Relaxed point defects in SnPb3Te4 (R-3m)

Each is one defect in a periodic cell, named by the atoms that it adds and removes. Nearby atoms may have rearranged, and its site needn't be the most stable one. Unless it was free, the lattice is the bulk crystal's, which may come from another functional.

One Pb vacancy (Pb20Sn7Te28, charge -2), relaxed in r2SCAN+rVV10:
55
Lattice="-11.4085 3.952 0 -2.2817 11.856 0 -2.2817 -1.3173 -14.9092" pbc="T T T"
Te -6.854 1.314 -13.128
Te -13.725 5.253 -13.119
Te -9.125 5.266 -13.123
Te -4.574 5.291 -13.107
Te -11.367 9.209 -13.106
Te -6.832 9.204 -13.146
Te -13.684 13.177 -13.142
Pb -13.692 7.887 -11.26
Pb -4.546 0.04 -11.229
Pb -11.387 3.926 -11.243
Pb -6.841 3.973 -11.211
Pb -9.146 7.929 -11.208
Pb -4.574 7.864 -11.235
Pb -11.409 11.858 -11.226
Te -9.149 2.638 -9.363
Te -4.55 2.621 -9.361
Te -6.812 6.586 -9.353
Te -11.409 6.582 -9.348
Te -13.684 10.528 -9.341
Te -9.133 10.535 -9.323
Te -4.572 10.545 -9.321
Pb -11.409 9.217 -7.459
Pb -2.288 1.289 -7.426
Pb -9.207 5.213 -7.387
Pb -4.58 5.382 -7.391
Pb -6.821 9.223 -7.399
Pb -9.015 13.13 -7.394
Pb -13.701 13.204 -7.424
Te -11.425 3.932 -5.575
Te -6.844 3.957 -5.551
Te -2.275 3.953 -5.556
Te -9.136 7.898 -5.555
Te -4.548 7.933 -5.565
Te -6.825 11.834 -5.56
Te -11.408 11.857 -5.567
Pb -4.556 2.585 -3.685
Pb -9.162 2.651 -3.691
Pb -11.441 6.562 -3.674
Pb -6.792 6.596 -3.688
Pb -2.294 6.619 -3.686
Pb -9.095 10.537 -3.675
Te -2.281 1.287 -1.79
Te -9.101 5.278 -1.803
Te -4.559 5.263 -1.801
Te -11.4 9.223 -1.812
Te -6.823 9.246 -1.785
Te -2.291 9.235 -1.793
Te -9.118 13.174 -1.792
Sn -2.253 3.799 -0.064
Sn -9.02 7.998 -0.073
Sn -11.541 11.909 -0.059
Sn -6.84 3.958 0.001
Sn -4.559 7.924 -0.02
Sn -6.84 11.82 -0.018
Sn -2.302 11.85 -0.047

One Sn vacancy (Pb21Sn6Te28, charge -2), relaxed in r2SCAN+rVV10:
55
Lattice="-11.4085 3.952 0 -2.2817 11.856 0 -2.2817 -1.3173 -14.9092" pbc="T T T"
Sn -11.448 6.582 -14.905
Sn -9.088 10.534 -14.897
Te -6.84 1.308 -13.131
Te -13.698 5.266 -13.143
Te -9.119 5.269 -13.142
Te -4.571 5.273 -13.146
Te -11.402 9.217 -13.149
Te -6.857 9.221 -13.138
Te -13.679 13.179 -13.144
Pb -11.431 3.957 -11.29
Pb -13.669 7.808 -11.292
Pb -4.556 7.934 -11.268
Pb -9.059 7.96 -11.29
Pb -6.827 11.827 -11.271
Pb -11.507 11.887 -11.282
Pb -6.844 3.964 -11.227
Te -9.12 2.637 -9.366
Te -4.566 2.631 -9.353
Te -4.55 10.526 -9.368
Te -11.442 6.577 -9.338
Te -6.84 6.592 -9.347
Te -9.089 10.532 -9.329
Te -13.703 10.554 -9.324
Pb -6.846 1.321 -7.458
Pb -2.268 1.346 -7.455
Pb -9.109 5.247 -7.476
Pb -11.405 9.21 -7.481
Pb -13.7 13.147 -7.457
Pb -4.56 5.283 -7.436
Pb -6.863 9.249 -7.437
Te -2.263 3.935 -5.602
Te -11.418 3.964 -5.558
Te -6.879 3.958 -5.598
Te -9.129 7.901 -5.579
Te -4.528 7.911 -5.588
Te -11.4 11.856 -5.571
Te -6.848 11.854 -5.56
Pb -9.123 10.535 -3.684
Pb -4.463 2.608 -3.634
Pb -9.137 2.671 -3.643
Pb -6.912 6.538 -3.624
Pb -11.408 6.561 -3.643
Pb -2.303 6.686 -3.626
Pb -4.541 10.54 -3.629
Te -2.287 1.313 -1.779
Te -9.113 5.269 -1.786
Te -4.569 5.271 -1.775
Te -11.397 9.22 -1.779
Te -6.849 9.222 -1.782
Te -2.27 9.226 -1.78
Te -9.128 13.183 -1.795
Sn -2.272 3.907 -0.004
Sn -6.879 3.964 -0.012
Sn -4.521 7.917 -0.011
Sn -11.417 11.912 0

One Te vacancy (Pb21Sn7Te27, charge +2), relaxed in r2SCAN+rVV10:
55
Lattice="-11.4085 3.952 0 -2.2817 11.856 0 -2.2817 -1.3173 -14.9092" pbc="T T T"
Sn -4.528 2.629 -14.871
Sn -11.441 6.626 -14.882
Sn -13.717 10.535 -14.882
Sn -9.128 2.658 -14.828
Te -6.857 1.342 -13.134
Te -9.139 5.245 -13.138
Te -4.561 5.245 -13.141
Te -13.689 5.295 -13.145
Te -11.432 9.205 -13.132
Te -13.663 13.175 -13.146
Pb -6.87 3.974 -11.252
Pb -13.695 7.897 -11.272
Pb -4.557 0.062 -11.164
Pb -11.404 3.935 -11.239
Pb -4.534 7.899 -11.189
Pb -11.394 11.867 -11.238
Pb -9.202 7.898 -11.12
Te -4.558 2.528 -9.413
Te -9.125 2.634 -9.358
Te -11.339 6.627 -9.404
Te -9.127 10.538 -9.362
Te -13.797 10.605 -9.446
Te -6.845 6.594 -9.349
Te -4.562 10.535 -9.341
Pb -6.853 9.198 -7.485
Pb -13.66 13.196 -7.472
Pb -6.861 1.338 -7.443
Pb -2.327 1.295 -7.423
Pb -9.118 5.248 -7.449
Pb -4.584 5.337 -7.413
Pb -11.377 9.211 -7.406
Te -11.391 3.946 -5.567
Te -2.285 3.949 -5.6
Te -6.841 3.952 -5.568
Te -9.155 7.901 -5.591
Te -4.585 7.884 -5.578
Te -11.406 11.846 -5.591
Te -6.827 11.885 -5.571
Pb -4.537 2.561 -3.719
Pb -11.435 6.615 -3.668
Pb -6.808 6.632 -3.714
Pb -2.262 6.592 -3.686
Pb -9.149 10.509 -3.659
Pb -11.456 14.502 -3.741
Pb -4.576 10.559 -3.623
Te -2.279 1.321 -1.812
Te -11.409 9.226 -1.799
Te -6.863 9.214 -1.817
Te -2.262 9.218 -1.818
Te -9.236 5.186 -1.742
Te -4.568 5.445 -1.722
Te -8.981 13.078 -1.699
Sn -11.34 3.955 -0.076
Sn -4.573 7.853 -0.03
Sn -6.885 11.876 -0.007

One Te vacancy (Pb21Sn7Te27, charge -2, atomic moments summing to 1.1 μB), relaxed in r2SCAN+rVV10:
55
Lattice="-11.4085 3.952 0 -2.2817 11.856 0 -2.2817 -1.3173 -14.9092" pbc="T T T"
Sn -4.588 2.64 -14.897
Sn -13.65 10.529 -14.889
Sn -8.985 2.636 -14.816
Sn -11.522 6.496 -14.838
Sn -4.655 10.565 -14.85
Sn -6.861 6.976 -14.683
Te -6.837 1.336 -13.086
Te -13.709 5.28 -13.096
Te -9.129 5.334 -13.067
Te -4.581 5.326 -13.076
Te -11.437 9.263 -13.07
Te -13.703 13.223 -13.061
Pb -6.865 9.652 -12.886
Pb -13.722 7.882 -11.256
Pb -8.985 7.958 -11.25
Pb -11.395 11.857 -11.253
Pb -6.829 3.907 -11.242
Pb -11.425 3.967 -11.241
Pb -4.621 7.939 -11.242
Te -9.134 2.69 -9.281
Te -4.575 2.652 -9.304
Te -6.855 6.624 -9.272
Te -11.409 6.662 -9.307
Te -13.724 10.589 -9.341
Te -9.127 10.606 -9.287
Te -4.592 10.61 -9.326
Pb -6.812 1.304 -7.479
Pb -2.263 1.346 -7.539
Pb -4.535 5.188 -7.487
Pb -9.147 5.3 -7.463
Pb -11.35 9.312 -7.536
Pb -6.838 9.287 -7.48
Pb -13.81 13.23 -7.521
Te -11.407 3.991 -5.529
Te -6.863 4.019 -5.518
Te -2.306 4.015 -5.499
Te -9.128 7.983 -5.524
Te -4.586 7.963 -5.511
Te -11.395 11.908 -5.495
Te -6.829 11.949 -5.5
Pb -9.124 2.644 -3.662
Pb -4.544 2.775 -3.658
Pb -11.359 6.584 -3.699
Pb -2.298 6.612 -3.667
Pb -4.563 10.514 -3.683
Pb -9.134 10.606 -3.682
Pb -6.881 6.603 -3.63
Te -9.155 5.329 -1.761
Te -2.311 1.393 -1.738
Te -4.556 5.426 -1.674
Te -11.42 9.27 -1.737
Te -6.797 9.278 -1.729
Te -2.274 9.274 -1.731
Te -9.106 13.215 -1.697
Sn -6.781 11.828 -0.008

One Te vacancy (Pb21Sn7Te27, charge -4), relaxed in r2SCAN+rVV10:
55
Lattice="-11.4085 3.952 0 -2.2817 11.856 0 -2.2817 -1.3173 -14.9092" pbc="T T T"
Sn -8.988 2.629 -14.851
Sn -4.596 2.637 -14.904
Sn -13.661 10.565 -14.901
Sn -11.507 6.527 -14.837
Sn -8.964 10.417 -14.793
Sn -4.688 10.487 -14.78
Sn -6.887 7.202 -14.499
Te -6.869 1.357 -13.109
Te -13.681 5.298 -13.122
Te -9.128 5.333 -13.088
Te -4.583 5.302 -13.107
Te -11.445 9.258 -13.098
Te -13.686 13.207 -13.074
Pb -6.841 9.834 -12.725
Pb -8.954 7.988 -11.359
Pb -4.717 7.986 -11.381
Pb -6.833 3.92 -11.235
Pb -11.431 4.019 -11.228
Pb -13.749 7.931 -11.233
Pb -11.404 11.867 -11.203
Te -9.135 2.676 -9.307
Te -4.586 2.654 -9.326
Te -11.415 6.639 -9.322
Te -6.861 6.596 -9.314
Te -13.673 10.55 -9.31
Te -9.131 10.605 -9.277
Te -4.561 10.592 -9.317
Pb -2.254 1.335 -7.534
Pb -4.546 5.197 -7.494
Pb -11.363 9.314 -7.517
Pb -6.844 9.284 -7.481
Pb -13.801 13.219 -7.509
Pb -9.108 13.157 -7.456
Pb -9.146 5.341 -7.445
Te -11.428 3.992 -5.567
Te -6.841 11.872 -5.561
Te -6.87 4.001 -5.541
Te -2.32 3.988 -5.52
Te -9.087 7.955 -5.519
Te -4.567 7.957 -5.522
Te -11.384 11.895 -5.503
Pb -11.365 6.57 -3.687
Pb -2.3 6.592 -3.678
Pb -4.563 10.528 -3.664
Pb -4.563 2.744 -3.632
Pb -6.851 6.587 -3.592
Pb -9.099 10.613 -3.626
Pb -11.412 14.505 -3.591
Te -2.285 1.378 -1.766
Te -9.165 5.339 -1.785
Te -4.531 5.277 -1.759
Te -11.409 9.269 -1.76
Te -6.793 9.264 -1.76
Te -2.296 9.248 -1.748
Te -9.171 13.247 -1.75

One Te vacancy (Pb21Sn7Te27, charge -3, atomic moments summing to 0.5 μB), relaxed in r2SCAN+rVV10:
55
Lattice="-11.4085 3.952 0 -2.2817 11.856 0 -2.2817 -1.3173 -14.9092" pbc="T T T"
Sn -8.981 2.613 -14.865
Sn -13.66 10.557 -14.906
Sn -11.508 6.523 -14.831
Sn -9.01 10.509 -14.771
Sn -4.658 10.559 -14.798
Sn -6.897 7.22 -14.501
Te -6.859 1.339 -13.11
Te -13.691 5.271 -13.109
Te -9.097 5.349 -13.104
Te -4.608 5.321 -13.123
Te -11.46 9.249 -13.093
Te -13.677 13.217 -13.086
Pb -6.831 9.774 -12.765
Pb -8.99 7.993 -11.303
Pb -4.657 8.006 -11.316
Pb -6.828 3.932 -11.211
Pb -11.42 3.999 -11.233
Pb -13.768 7.936 -11.223
Pb -11.408 11.864 -11.209
Te -4.586 2.643 -9.317
Te -9.136 2.667 -9.306
Te -11.397 6.648 -9.348
Te -6.862 6.591 -9.319
Te -13.695 10.549 -9.326
Te -9.117 10.602 -9.296
Te -4.554 10.591 -9.33
Pb -2.248 1.342 -7.532
Pb -4.552 5.191 -7.485
Pb -11.358 9.311 -7.528
Pb -6.841 9.287 -7.478
Pb -13.806 13.215 -7.498
Pb -9.113 13.163 -7.452
Pb -9.151 5.332 -7.443
Te -11.421 3.976 -5.558
Te -6.822 11.882 -5.579
Te -6.874 3.996 -5.535
Te -2.312 3.988 -5.531
Te -4.585 7.944 -5.506
Te -9.096 7.961 -5.535
Te -11.379 11.878 -5.504
Pb -11.375 6.574 -3.691
Pb -2.299 6.601 -3.675
Pb -4.57 10.517 -3.664
Pb -4.558 2.749 -3.646
Pb -6.871 6.592 -3.595
Pb -9.098 10.606 -3.649
Pb -11.413 14.499 -3.607
Te -2.289 1.387 -1.765
Te -9.188 5.314 -1.765
Te -4.534 5.307 -1.753
Te -11.401 9.265 -1.76
Te -6.778 9.237 -1.732
Te -2.308 9.235 -1.742
Te -9.148 13.232 -1.748
Sn -2.311 3.955 -0.002

One interstitial Pb atom (Pb22Sn7Te28, charge +2), relaxed in r2SCAN+rVV10:
57
Lattice="-11.4085 3.952 0 -2.2817 11.856 0 -2.2817 -1.3173 -14.9092" pbc="T T T"
Sn -4.57 2.628 -14.895
Sn -4.604 10.452 -14.856
Sn -13.606 10.552 -14.861
Sn -9.176 2.691 -14.832
Pb -9.194 7.858 -14.267
Te -6.825 1.314 -13.115
Te -13.711 5.248 -13.119
Te -4.551 5.262 -13.135
Te -13.687 13.162 -13.132
Te -6.689 9.325 -12.961
Te -9.128 5.051 -12.904
Te -11.586 9.368 -12.922
Pb -11.435 3.908 -11.161
Pb -13.662 7.881 -11.17
Pb -4.532 7.921 -11.198
Pb -11.446 11.908 -11.154
Pb -6.826 3.985 -11.149
Pb -6.925 11.853 -11.133
Pb -9.106 7.913 -10.872
Te -9.122 2.691 -9.292
Te -11.428 6.58 -9.296
Te -6.788 6.59 -9.307
Te -13.671 10.528 -9.283
Te -9.145 10.531 -9.292
Te -4.619 10.514 -9.295
Te -4.544 2.643 -9.238
Pb -2.334 1.265 -7.459
Pb -9.096 5.267 -7.451
Pb -13.714 13.191 -7.492
Pb -6.84 1.354 -7.447
Pb -4.504 5.265 -7.426
Pb -11.445 9.207 -7.428
Pb -6.853 9.241 -7.414
Te -6.844 3.898 -5.6
Te -11.342 4.002 -5.616
Te -9.124 7.907 -5.561
Te -4.548 7.912 -5.574
Te -11.482 11.874 -5.616
Te -6.862 11.875 -5.57
Te -2.267 3.931 -5.539
Pb -11.43 14.466 -3.876
Pb -4.552 2.576 -3.762
Pb -11.367 6.613 -3.773
Pb -2.34 6.577 -3.792
Pb -4.476 10.56 -3.753
Pb -6.854 6.536 -3.738
Pb -9.2 10.591 -3.744
Te -6.843 9.241 -2.326
Te -2.276 1.35 -1.784
Te -9.125 5.244 -1.778
Te -4.54 5.264 -1.769
Te -11.428 9.206 -1.782
Te -2.255 9.219 -1.797
Te -9.133 13.213 -1.789
Sn -9.539 7.65 -0.17
Sn -4.177 7.692 -0.173
Sn -6.856 12.298 -0.165

One interstitial Pb atom (Pb22Sn7Te28, charge +4), relaxed in r2SCAN+rVV10:
57
Lattice="-11.4085 3.952 0 -2.2817 11.856 0 -2.2817 -1.3173 -14.9092" pbc="T T T"
Sn -4.556 2.645 -14.873
Sn -4.593 10.475 -14.861
Pb -9.22 7.733 -14.078
Te -6.797 1.368 -13.157
Te -4.522 5.277 -13.156
Te -13.691 13.123 -13.182
Te -13.714 5.21 -13.144
Te -6.734 9.327 -13.055
Te -11.607 9.422 -13.105
Te -9.168 4.914 -13.008
Pb -6.825 4.019 -11.162
Pb -4.531 7.933 -11.217
Pb -11.422 11.925 -11.186
Pb -11.45 3.963 -11.093
Pb -13.61 7.85 -11.142
Pb -6.95 11.869 -11.135
Pb -9.127 7.952 -10.766
Te -13.652 10.52 -9.355
Te -4.552 2.649 -9.297
Te -9.106 2.679 -9.32
Te -11.408 6.556 -9.264
Te -6.818 6.599 -9.319
Te -4.605 10.495 -9.31
Te -9.161 10.569 -9.293
Pb -13.697 13.195 -7.502
Pb -2.379 1.273 -7.436
Pb -6.86 1.414 -7.394
Pb -9.053 5.235 -7.396
Pb -4.501 5.287 -7.429
Pb -11.455 9.231 -7.391
Pb -6.863 9.279 -7.4
Te -2.278 3.924 -5.566
Te -11.377 3.968 -5.624
Te -9.102 7.889 -5.583
Te -4.558 7.933 -5.606
Te -11.453 11.847 -5.591
Te -6.88 11.876 -5.565
Te -6.774 3.949 -5.536
Pb -11.38 6.614 -3.789
Pb -2.388 6.601 -3.79
Pb -4.505 10.578 -3.754
Pb -11.39 14.464 -3.843
Pb -4.519 2.575 -3.713
Pb -6.84 6.611 -3.668
Pb -9.21 10.544 -3.7
Te -6.813 9.315 -2.107
Te -2.202 1.364 -1.788
Te -9.136 5.248 -1.824
Te -4.537 5.218 -1.757
Te -11.44 9.204 -1.81
Te -2.258 9.211 -1.823
Te -9.14 13.153 -1.822
Sn -9.566 7.642 -0.174
Sn -4.184 7.669 -0.168
Sn -6.78 12.265 -0.133
Sn -6.939 3.922 -0.003
Sn -11.383 11.911 -0.017

One interstitial Pb atom (Pb22Sn7Te28, charge -2), loosely relaxed in r2SCAN+rVV10:
57
Lattice="-11.4085 3.952 0 -2.2817 11.856 0 -2.2817 -1.3173 -14.9092" pbc="T T T"
Sn -11.445 6.696 -14.906
Te -4.654 5.237 -13.372
Te -7.413 9.022 -13.407
Te -6.789 1.329 -13.206
Te -13.648 5.5 -13.166
Te -11.494 9.275 -13.193
Te -9.154 5.234 -13.13
Te -13.331 13.068 -13.15
Pb -4.906 9.756 -12.092
Pb -6.903 3.985 -11.254
Pb -4.612 0.212 -11.24
Pb -11.431 4.056 -11.215
Pb -9.243 7.926 -11.191
Pb -13.675 8.025 -11.193
Pb -11.269 11.857 -11.183
Pb -4.421 7.053 -10.882
Te -9.129 2.657 -9.398
Te -4.546 2.708 -9.312
Te -11.5 6.582 -9.321
Te -7.04 6.596 -9.331
Te -8.937 10.499 -9.316
Te -13.305 10.555 -9.093
Te -4.441 10.583 -9.008
Pb -6.857 1.347 -7.47
Pb -4.522 5.358 -7.467
Pb -2.344 1.382 -7.414
Pb -9.18 5.26 -7.396
Pb -6.767 9.242 -7.392
Pb -11.228 9.217 -7.305
Pb -13.655 13.221 -7.339
Te -6.822 3.98 -5.664
Te -6.885 11.867 -5.604
Te -11.47 4.022 -5.533
Te -2.245 4.063 -5.542
Te -9.011 7.804 -5.463
Te -4.484 7.875 -5.509
Te -11.314 11.861 -5.542
Pb -9.169 2.734 -3.753
Pb -4.567 2.68 -3.727
Pb -11.405 6.643 -3.66
Pb -2.252 6.613 -3.653
Pb -9.121 10.579 -3.674
Pb -4.631 10.573 -3.682
Pb -6.805 6.566 -3.601
Te -4.457 5.214 -1.861
Te -6.868 9.222 -1.894
Te -9.222 13.262 -1.929
Te -2.346 1.294 -1.847
Te -9.118 5.25 -1.764
Te -11.339 9.238 -1.796
Te -2.299 9.353 -1.797
Sn -0.05 0.108 -0.126
Sn -2.24 3.958 -0.079
Sn -4.617 7.887 -0.133
Sn -7.006 11.979 -0.135
Sn -6.825 3.965 -0.004
Sn -11.417 11.949 -0.043

One interstitial Sn atom (Pb21Sn8Te28, charge +2), relaxed in r2SCAN+rVV10:
57
Lattice="-11.4085 3.952 0 -2.2817 11.856 0 -2.2817 -1.3173 -14.9092" pbc="T T T"
Sn -4.571 2.625 -14.9
Sn -4.606 10.459 -14.857
Sn -13.613 10.555 -14.861
Sn -9.177 2.689 -14.834
Sn -9.195 7.851 -14.332
Te -6.819 1.294 -13.113
Te -13.694 5.261 -13.113
Te -4.571 5.268 -13.129
Te -13.683 13.166 -13.123
Te -6.727 9.3 -12.974
Te -9.123 5.102 -12.916
Te -11.552 9.343 -12.94
Pb -11.429 3.912 -11.168
Pb -6.836 3.976 -11.152
Pb -13.661 7.89 -11.179
Pb -4.537 7.929 -11.202
Pb -11.45 11.901 -11.161
Pb -6.918 11.847 -11.129
Pb -9.108 7.915 -10.926
Te -9.122 2.681 -9.297
Te -11.43 6.585 -9.303
Te -6.788 6.586 -9.308
Te -13.673 10.535 -9.282
Te -9.143 10.531 -9.29
Te -4.604 10.519 -9.292
Te -4.539 2.645 -9.25
Pb -2.327 1.271 -7.468
Pb -6.838 1.353 -7.459
Pb -9.103 5.265 -7.469
Pb -13.715 13.191 -7.49
Pb -4.508 5.264 -7.432
Pb -11.449 9.2 -7.434
Pb -6.857 9.239 -7.421
Te -6.85 3.892 -5.6
Te -11.339 4.008 -5.61
Te -9.124 7.903 -5.557
Te -4.543 7.907 -5.566
Te -11.479 11.88 -5.61
Te -6.858 11.877 -5.567
Te -2.267 3.931 -5.525
Pb -11.431 14.472 -3.865
Pb -4.561 2.581 -3.76
Pb -11.372 6.612 -3.757
Pb -2.34 6.574 -3.777
Pb -4.469 10.561 -3.76
Pb -6.856 6.521 -3.742
Pb -9.201 10.595 -3.745
Te -6.841 9.24 -2.323
Te -2.284 1.339 -1.77
Te -9.114 5.255 -1.755
Te -11.41 9.21 -1.766
Te -2.262 9.223 -1.775
Te -9.13 13.213 -1.767
Te -4.543 5.275 -1.749
Sn -9.502 7.674 -0.153
Sn -4.216 7.714 -0.153
Sn -6.862 12.244 -0.142

One interstitial Sn atom (Pb21Sn8Te28, charge +4), loosely relaxed in r2SCAN+rVV10:
57
Lattice="-11.4085 3.952 0 -2.2817 11.856 0 -2.2817 -1.3173 -14.9092" pbc="T T T"
Sn -8.861 2.658 -14.851
Sn -6.938 6.603 -14.893
Sn -13.623 10.298 -14.872
Sn -3.386 -0.69 -14.461
Te -6.778 1.292 -13.135
Te -9.132 5.275 -13.107
Te -4.575 5.302 -13.115
Te -13.73 5.399 -13.083
Te -11.425 9.146 -13.101
Te -13.548 13.08 -13.063
Te -7.045 9.225 -13.012
Pb -11.41 3.926 -11.227
Pb -6.832 3.945 -11.219
Pb -4.616 7.934 -11.197
Pb -11.186 11.769 -11.184
Pb -13.824 8.068 -11.09
Pb -4.589 0.07 -10.966
Pb -9.253 7.811 -11.039
Te -9.115 2.65 -9.378
Te -4.581 2.682 -9.27
Te -11.506 6.545 -9.341
Te -6.852 6.585 -9.341
Te -9.11 10.494 -9.266
Te -4.567 10.52 -9.347
Te -13.664 10.612 -9.347
Pb -9.193 5.305 -7.519
Pb -4.513 5.35 -7.472
Pb -13.622 13.249 -7.494
Pb -9.129 13.172 -7.46
Pb -2.356 1.244 -7.421
Pb -11.463 9.141 -7.443
Pb -6.787 9.187 -7.396
Te -2.315 3.882 -5.566
Te -11.413 3.976 -5.561
Te -6.868 3.997 -5.643
Te -9.13 7.912 -5.564
Te -4.475 7.953 -5.567
Te -11.398 11.813 -5.636
Te -6.868 11.851 -5.529
Pb -6.73 6.673 -3.869
Pb -11.388 14.426 -3.946
Pb -2.153 6.423 -3.821
Pb -4.789 2.723 -3.727
Pb -11.361 6.556 -3.711
Pb -9.145 10.543 -3.693
Pb -4.571 10.571 -3.684
Te -8.935 5.274 -1.894
Te -2.43 1.416 -1.839
Te -4.553 5.352 -1.805
Te -2.253 9.092 -1.825
Te -11.407 9.192 -1.791
Te -6.85 9.221 -1.797
Te -9.204 13.209 -1.768
Sn -12.57 15.183 -0.463
Sn -7.114 11.837 -0.066
Sn -2.355 4.187 -0.039
Sn -9.04 7.884 -0.022

One interstitial Sn atom (Pb21Sn8Te28, charge -2), loosely relaxed in r2SCAN+rVV10:
57
Lattice="-11.4085 3.952 0 -2.2817 11.856 0 -2.2817 -1.3173 -14.9092" pbc="T T T"
Sn -9.096 2.687 -14.87
Sn -4.578 2.663 -14.906
Sn -13.696 10.568 -14.9
Sn -5.633 8.477 -13.437
Te -6.825 1.454 -13.166
Te -4.501 5.127 -13.169
Te -9.068 5.329 -13.153
Te -11.517 9.177 -13.214
Te -13.658 5.152 -13.126
Te -13.461 13.139 -13.141
Te -7.852 9.921 -12.735
Pb -11.371 3.948 -11.242
Pb -6.857 3.996 -11.244
Pb -13.683 7.898 -11.22
Pb -11.318 11.838 -11.247
Pb -9.242 7.831 -11.058
Pb -4.546 0.272 -10.981
Pb -4.432 7.894 -10.837
Te -9.071 2.581 -9.376
Te -4.545 10.578 -9.36
Te -11.475 6.458 -9.271
Te -6.845 6.611 -9.334
Te -13.376 10.398 -9.29
Te -4.557 2.852 -9.235
Te -9.058 10.524 -9.193
Pb -6.823 1.336 -7.417
Pb -2.343 1.35 -7.393
Pb -9.113 5.248 -7.434
Pb -4.502 5.371 -7.398
Pb -11.325 9.175 -7.369
Pb -6.848 9.226 -7.379
Pb -13.676 13.172 -7.431
Te -2.256 3.894 -5.575
Te -11.432 3.954 -5.646
Te -6.711 3.996 -5.614
Te -4.467 7.932 -5.559
Te -11.354 11.836 -5.612
Te -6.852 11.782 -5.578
Te -9.024 7.805 -5.527
Pb -9.132 2.697 -3.772
Pb -4.531 2.603 -3.674
Pb -6.794 6.552 -3.658
Pb -2.266 6.575 -3.694
Pb -4.539 10.541 -3.653
Pb -9.142 10.567 -3.665
Pb -11.389 6.585 -3.618
Te -2.179 9.185 -2.016
Te -4.441 5.078 -1.912
Te -8.989 5.293 -1.899
Te -9.276 13.249 -1.912
Te -2.263 1.224 -1.788
Te -11.357 9.19 -1.821
Te -6.797 9.226 -1.737
Sn -7.025 11.915 -0.253
Sn -11.343 4.007 -0.086
Sn -4.544 7.808 -0.144
Sn -9.174 7.899 -0.002

One interstitial Sn atom (Pb21Sn8Te28, charge +3, atomic moments summing to 0.6 μB), relaxed in r2SCAN+rVV10:
57
Lattice="-11.4085 3.952 0 -2.2817 11.856 0 -2.2817 -1.3173 -14.9092" pbc="T T T"
Sn -4.571 2.628 -14.89
Sn -9.204 2.664 -14.888
Sn -4.609 10.464 -14.893
Sn -13.608 10.569 -14.899
Sn -9.188 7.774 -14.219
Te -6.822 1.345 -13.11
Te -13.714 5.233 -13.119
Te -4.537 5.261 -13.121
Te -6.81 9.277 -13.056
Te -13.684 13.164 -13.132
Te -9.126 5.104 -12.956
Te -11.474 9.324 -13.022
Pb -13.628 7.849 -11.171
Pb -4.54 7.912 -11.214
Pb -11.419 11.931 -11.178
Pb -11.453 3.917 -11.148
Pb -6.81 4.01 -11.139
Pb -6.952 11.85 -11.137
Pb -9.127 7.922 -10.837
Te -4.539 2.645 -9.293
Te -9.119 2.67 -9.31
Te -11.432 6.566 -9.278
Te -6.796 6.591 -9.308
Te -13.671 10.534 -9.337
Te -4.604 10.518 -9.313
Te -9.15 10.555 -9.281
Pb -13.716 13.184 -7.505
Pb -2.353 1.258 -7.447
Pb -6.851 1.366 -7.431
Pb -9.081 5.26 -7.44
Pb -4.501 5.285 -7.439
Pb -11.449 9.206 -7.425
Pb -6.855 9.258 -7.408
Te -6.822 3.925 -5.581
Te -2.273 3.937 -5.556
Te -11.357 3.994 -5.613
Te -9.113 7.905 -5.559
Te -4.56 7.919 -5.563
Te -11.465 11.869 -5.602
Te -6.863 11.863 -5.552
Pb -11.415 14.466 -3.861
Pb -4.542 2.588 -3.75
Pb -11.387 6.615 -3.775
Pb -2.36 6.578 -3.783
Pb -6.859 6.542 -3.702
Pb -9.223 10.581 -3.722
Pb -4.464 10.578 -3.744
Te -6.834 9.283 -2.154
Te -2.255 1.352 -1.783
Te -9.148 5.245 -1.782
Te -4.541 5.254 -1.768
Te -11.424 9.214 -1.781
Te -2.236 9.213 -1.791
Te -9.132 13.219 -1.795
Sn -9.54 7.66 -0.156
Sn -4.174 7.678 -0.156
Sn -6.841 12.276 -0.124

One interstitial Sn atom (Pb21Sn8Te28, charge -1, atomic moments summing to 0.6 μB), loosely relaxed in r2SCAN+rVV10:
57
Lattice="-11.4085 3.952 0 -2.2817 11.856 0 -2.2817 -1.3173 -14.9092" pbc="T T T"
Sn -4.571 2.662 -14.869
Sn -11.435 6.608 -14.893
Sn -9.109 2.659 -14.834
Sn -5.305 8.28 -13.499
Te -6.83 1.386 -13.154
Te -11.487 9.214 -13.2
Te -4.484 5.102 -13.125
Te -13.646 5.172 -13.133
Te -9.072 5.32 -13.146
Te -13.473 13.161 -13.117
Te -7.578 9.721 -12.85
Pb -11.375 3.956 -11.23
Pb -6.839 3.995 -11.231
Pb -13.673 7.88 -11.226
Pb -11.343 11.868 -11.204
Pb -9.232 7.881 -11.094
Pb -4.576 0.173 -11.04
Pb -4.434 7.91 -10.713
Te -9.086 2.614 -9.349
Te -4.566 2.799 -9.281
Te -11.453 6.483 -9.278
Te -6.879 6.61 -9.326
Te -13.414 10.393 -9.26
Te -4.564 10.607 -9.302
Te -9.078 10.525 -9.232
Pb -6.826 1.347 -7.452
Pb -2.333 1.373 -7.403
Pb -9.128 5.27 -7.432
Pb -4.518 5.32 -7.402
Pb -11.33 9.155 -7.37
Pb -6.844 9.243 -7.382
Pb -13.672 13.188 -7.425
Te -2.276 3.906 -5.567
Te -11.438 3.977 -5.627
Te -6.772 3.985 -5.609
Te -4.502 7.917 -5.572
Te -11.353 11.835 -5.629
Te -6.873 11.838 -5.569
Te -9.033 7.838 -5.496
Pb -9.15 2.645 -3.775
Pb -4.567 2.651 -3.706
Pb -6.807 6.573 -3.672
Pb -2.247 6.585 -3.724
Pb -9.165 10.575 -3.668
Pb -4.552 10.559 -3.701
Pb -11.392 6.588 -3.622
Te -2.238 9.17 -2.05
Te -4.442 5.18 -1.853
Te -9.055 5.255 -1.853
Te -9.258 13.258 -1.872
Te -2.283 1.257 -1.804
Te -11.375 9.21 -1.793
Te -6.825 9.236 -1.778
Sn -11.385 4.092 -0.161
Sn -4.649 7.819 -0.227
Sn -6.99 11.943 -0.142
Sn -11.386 11.871 -0.022
